Relaxed structures: P-6m2 WC(10-10) on Fm-3m PaAs(100)

2 cells of WC(10-10) on 1 of PaAs(100), with [1-21-3] along [011]; the film is strained by +1.8% and −0.7% in the plane and −0.3% along its normal. The learned potential PET-MAD placed the film on the substrate, for up to three pairs of terminations. DFT then relaxed up to 6 Å on each side of the interface, with the rest of the substrate held and the rest of the film rigid, and the same atoms of each slab alone.

The interface (4 As, 10 C, 4 Pa and 10 W atoms), relaxed in r2SCAN+rVV10:
28
Lattice="4.0782 0 0 0 4.0782 0 0 0 35.84" pbc="T T F"
As 0.005 4.049 6.947
Pa 2.049 2.017 7.317
Pa 0.011 0 9.948
As 2.045 2.04 10.056
Pa 1.919 2.051 12.856
As 3.963 0.011 12.976
As 1.835 2.05 15.616
Pa 3.896 0.006 16.261
C 1.552 0.051 18.119
C 3.623 2.099 18.119
W 1.55 2.093 18.897
W 3.578 0.058 19.026
C 0.545 1.083 20.63
C 2.557 3.094 20.632
W 2.566 1.072 21.472
W 0.535 3.103 21.471
C 1.551 0.047 23.146
C 3.59 2.086 23.146
W 3.588 0.05 23.983
W 1.549 2.089 23.983
C 0.527 1.067 25.649
C 2.566 3.107 25.649
W 2.567 1.07 26.501
W 0.528 3.109 26.501
C 1.546 0.05 28.205
C 3.586 2.089 28.205
W 3.587 0.052 28.924
W 1.548 2.091 28.924

The strained slab of P-6m2 WC(10-10) alone (10 C and 10 W atoms), relaxed in r2SCAN+rVV10:
20
Lattice="4.0782 0 0 0 4.0782 0 0 0 24" pbc="T T F"
C 1.25 0.056 6.708
C 3.289 2.095 6.708
W 3.29 0.056 7.303
W 1.251 2.095 7.303
C 0.231 1.076 9.011
C 2.27 3.115 9.011
W 2.27 1.076 9.838
W 0.231 3.115 9.838
C 1.251 0.055 11.513
C 3.291 2.094 11.513
W 3.289 0.058 12.35
W 1.25 2.097 12.35
C 0.228 1.075 14.016
C 2.267 3.114 14.016
W 2.268 1.078 14.868
W 0.229 3.117 14.868
C 1.247 0.058 16.572
C 3.286 2.097 16.572
W 3.288 0.059 17.291
W 1.248 2.099 17.291
